Relaxed surfaces of Sc3Sb2Se (Immm)

Miller indices refer to the conventional cell with roughly a = 4.0 Å, b = 5.8 Å, c = 12.2 Å. A slab's termination, or an adsorbate's site, needn't be the most stable one. Unless it was free, the lattice is the bulk crystal's, which may come from another functional.

A (103) slab (10 Sb, 15 Sc and 5 Se atoms), relaxed in r2SCAN+rVV10:
30
Lattice="5.7489 0 0 -2.8744 8.5773 0 0 0 26.4673" pbc="T T F"
Sb 2.874 0.051 7.264
Sb 2.874 5.76 7.283
Se 0 2.873 7.568
Sc 0 5.697 7.615
Sc 0 0.084 7.739
Sc 2.874 2.899 7.693
Sc 2.874 0.042 10.3
Se 0 0.038 10.382
Sc 0 2.835 10.357
Sb 0 5.746 10.39
Sc 2.874 5.831 10.381
Sb 2.874 2.926 10.458
Sc 2.874 8.552 13.131
Sb 2.874 0.092 13.205
Sc 0 5.783 13.234
Se 2.874 5.783 13.234
Sb 0 2.897 13.263
Sc 2.874 3.013 13.336
Sb 0 0.062 16.009
Sc 2.874 0.153 16.111
Se 2.874 2.951 16.085
Sc 2.874 5.735 16.086
Sb 0 5.82 16.078
Sc 0 2.947 16.168
Sc 2.874 2.904 18.728
Sc 0 0.089 18.774
Se 2.874 0.116 18.899
Sc 0 5.868 18.853
Sb 0 2.937 19.203
Sb 2.874 5.806 19.185

A (010) slab (10 Sb, 15 Sc and 5 Se atoms), relaxed in r2SCAN+rVV10:
30
Lattice="4.0319 0 0 0 12.1644 0 0 0 26.3978" pbc="T T F"
Sb 2.016 2.058 7.263
Sb 2.016 10.107 7.263
Se 2.016 6.082 7.464
Sc 0 4.104 7.608
Sc 0 8.06 7.608
Sc 0 0 7.689
Sc 2.016 1.937 10.29
Sc 2.016 10.228 10.29
Se 0 0 10.366
Sb 0 4.02 10.363
Sc 2.016 6.082 10.364
Sb 0 8.144 10.363
Sc 0 0 13.199
Sb 2.016 2.056 13.199
Sc 0 4.141 13.199
Se 2.016 6.082 13.199
Sc 0 8.023 13.199
Sb 2.016 10.108 13.199
Se 0 0 16.032
Sb 0 4.02 16.034
Sc 2.016 6.082 16.034
Sb 0 8.144 16.034
Sc 2.016 1.937 16.108
Sc 2.016 10.228 16.108
Sc 0 0 18.708
Sc 0 4.104 18.79
Sc 0 8.06 18.79
Se 2.016 6.082 18.934
Sb 2.016 2.058 19.135
Sb 2.016 10.107 19.135
